Relaxed point defects in Mg3Zr6N14Li12 (P-3)

Each is one defect in a periodic cell, named by the atoms that it adds and removes. Nearby atoms may have rearranged, and its site needn't be the most stable one. Unless it was free, the lattice is the bulk crystal's, which may come from another functional.

One N vacancy (Li36Mg9N41Zr18), relaxed in r2SCAN:
104
Lattice="8.7134 0 -5.4887 -4.3567 7.546 -5.4887 4.3567 7.546 5.4887" pbc="T T T"
Li 5.613 6.195 -7.542
Li 2.577 7.095 -7.547
Li 4.871 9.289 -7.458
N 6.893 4.676 -6.721
N 3.731 5.691 -6.712
N 0.664 6.795 -6.725
N 6.273 7.913 -6.71
N 3.067 9.019 -6.71
N 5.56 11.109 -6.729
Zr 4.927 4.397 -5.577
Zr 1.355 8.588 -5.593
Zr 6.786 9.654 -5.599
Zr 8.006 3.235 -5.475
Mg 4.364 7.538 -5.475
Zr 1.919 5.444 -5.365
Zr -1.324 6.489 -5.366
Zr 7.389 6.513 -5.363
Zr 6.288 12.99 -5.374
Zr 3.755 10.705 -5.345
N -3.07 6.074 -4.261
N 5.641 6.075 -4.255
N 2.432 7.176 -4.26
N -0.679 8.309 -4.268
N 4.991 9.398 -4.253
N 7.51 11.506 -4.257
N 6.8 14.704 -4.256
N 6.233 2.827 -4.249
N 3.162 3.977 -4.239
N -0.003 5.035 -4.192
N 8.718 5.009 -4.196
N 8.056 8.281 -4.245
N 1.862 10.374 -4.244
N 4.358 12.574 -4.181
Li 10.061 3.461 -3.451
Li 7.347 1.326 -3.373
Mg 4.358 2.512 -3.37
Li 1.362 3.444 -3.417
Li -2.019 4.636 -3.424
Li 6.691 4.646 -3.422
Li 3.834 5.814 -3.413
Li 0.674 7.011 -3.417
Li 9.39 6.978 -3.419
Li -2.535 7.937 -3.401
Li 6.148 7.978 -3.411
Li 3.095 8.885 -3.406
Mg -0.013 10.066 -3.375
Mg 8.704 10.055 -3.374
Li 5.717 11.012 -3.415
Li 2.323 12.188 -3.411
Li 8.191 13.33 -3.424
Li 5.053 14.509 -3.423
Li 3.689 0.507 -2.101
Li 3.01 4.138 -2.097
Mg 8.717 5.013 -2.12
Mg 0.032 5.051 -2.135
Li 5.63 6.211 -2.072
Li 2.56 7.12 -2.058
Li 11.26 7.113 -2.077
Li 8.036 8.1 -2.069
Li 4.884 9.313 -2.07
Li 2.025 10.445 -2.065
Li 10.712 10.425 -2.089
Li -1.361 11.627 -2.072
Li 7.367 11.626 -2.062
Mg 4.357 12.571 -2.112
Li 1.27 13.747 -2.076
Li 0.531 1.766 -2.04
Li 6.4 2.927 -2.048
Li -0.676 8.127 -2.048
N 4.36 2.53 -1.311
N 0 10.064 -1.297
N 8.714 10.061 -1.306
N 1.91 0.393 -1.222
N 1.221 3.581 -1.241
N 6.856 4.724 -1.23
N 3.735 5.713 -1.226
N 0.655 6.811 -1.24
N 9.367 6.797 -1.236
N 6.279 7.926 -1.228
N 3.073 9.021 -1.221
N 11.804 9.033 -1.19
N 5.564 11.124 -1.23
N 2.493 12.266 -1.237
N -0.634 13.243 -1.236
Zr 2.544 2.12 -0.233
Zr 4.965 4.426 -0.106
Zr 1.335 8.595 -0.11
Zr 10.023 8.59 -0.106
Zr 6.785 9.633 -0.126
Zr 0.606 11.93 -0.12
Mg 4.357 7.546 -0.007
Mg -0.026 15.023 -0.047
Zr 1.923 5.438 0.133
Zr 7.396 6.485 0.117
Zr 3.76 10.689 0.116
N 3.148 3.969 1.231
N 5.644 6.074 1.231
N 2.436 7.168 1.233
N 8.07 8.285 1.241
N 4.991 9.392 1.23
N 1.861 10.371 1.244
Li 3.827 5.789 2.076
Li 6.136 7.976 2.063
Li 3.114 8.878 2.065
